Relaxed structures: Bi2Te2Se on InSe

In the stack, the two sheets are strained by up to about 3% to share a cell.

The stack (Bi24In26Se38Te24), relaxed in r2SCAN+rVV10:
112
Lattice="14.6598 0 0 7.3299 12.6957 0 0 0 30.139" pbc="T T F"
Se 8.459 0.328 7.025
Se 4.513 1.299 7.029
Se 15.227 2.277 7.03
Se 11.278 3.256 7.028
Se 7.331 4.231 7.025
Se 3.386 5.206 7.026
Se 14.097 6.184 7.026
Se 10.145 7.161 7.026
Se 6.2 8.14 7.029
Se 16.914 9.118 7.026
Se 12.966 10.09 7.027
Se 9.02 11.067 7.032
Se 19.734 12.048 7.031
In 0 0 8.278
In 10.712 0.981 8.277
In 6.768 1.955 8.275
In 2.825 2.928 8.274
In 13.536 3.906 8.272
In 9.584 4.882 8.274
In 5.641 5.859 8.272
In 16.355 6.838 8.265
In 12.403 7.809 8.268
In 8.454 8.787 8.277
In 19.167 9.77 8.274
In 15.22 10.746 8.268
In 11.276 11.716 8.276
In 16.36 6.838 11.042
In 12.393 7.808 11.05
In 10.71 0.976 11.07
In 6.767 1.957 11.068
In 2.827 2.926 11.064
In 13.533 3.89 11.058
In 9.583 4.878 11.066
In 5.65 5.862 11.062
In 8.457 8.79 11.071
In 19.177 9.775 11.064
In 15.213 10.754 11.052
In 11.268 11.723 11.069
In 7.331 12.693 11.071
Se 8.449 0.326 12.32
Se 4.514 1.303 12.326
Se 15.239 2.28 12.316
Se 11.283 3.25 12.319
Se 7.332 4.234 12.328
Se 3.393 5.221 12.295
Se 14.106 6.179 12.272
Se 10.149 7.15 12.315
Se 6.198 8.146 12.32
Se 16.902 9.125 12.28
Se 12.957 10.079 12.296
Se 9.019 11.064 12.332
Se 19.73 12.052 12.326
Te 2.752 0.175 15.836
Te 10.091 0.169 15.843
Te 6.421 2.285 15.837
Te 13.731 2.287 15.845
Te 10.075 4.411 15.842
Te 6.42 6.505 15.843
Te 10.087 8.648 15.846
Te 6.423 10.743 15.835
Te 2.741 4.39 15.862
Te 13.738 6.528 15.881
Te 17.425 8.619 15.874
Te 13.765 10.763 15.862
Bi 0.311 0.167 17.627
Bi 7.643 0.173 17.633
Bi 3.975 2.279 17.631
Bi 11.306 2.286 17.629
Bi 7.639 4.402 17.626
Bi 14.969 4.396 17.647
Bi 3.979 6.514 17.645
Bi 11.297 6.52 17.642
Bi 7.638 8.637 17.628
Bi 11.3 10.753 17.634
Bi 18.642 10.755 17.637
Bi 14.97 8.637 17.656
Se 5.198 0.172 19.519
Se 12.524 0.172 19.511
Se 1.531 2.283 19.512
Se 8.863 2.288 19.529
Se 5.198 4.395 19.524
Se 12.521 4.404 19.517
Se 8.855 6.519 19.522
Se 16.189 6.516 19.514
Se 5.199 8.63 19.514
Se 12.527 8.637 19.515
Se 8.862 10.75 19.505
Se 16.197 10.752 19.517
Bi 2.757 0.172 21.4
Bi 10.079 0.175 21.395
Bi 6.421 2.288 21.392
Bi 13.746 2.287 21.399
Bi 2.758 4.401 21.398
Bi 10.08 4.398 21.393
Bi 6.42 6.514 21.395
Bi 13.746 6.517 21.4
Bi 10.083 8.629 21.399
Bi 17.413 8.634 21.4
Bi 6.417 10.749 21.401
Bi 13.749 10.752 21.398
Te 0.308 0.169 23.179
Te 7.64 0.169 23.182
Te 3.973 2.285 23.181
Te 11.306 2.286 23.182
Te 7.64 4.402 23.183
Te 14.969 4.402 23.18
Te 3.973 6.517 23.181
Te 11.304 6.52 23.181
Te 7.64 8.635 23.18
Te 14.971 8.634 23.18
Te 18.637 10.749 23.18
Te 11.306 10.751 23.18
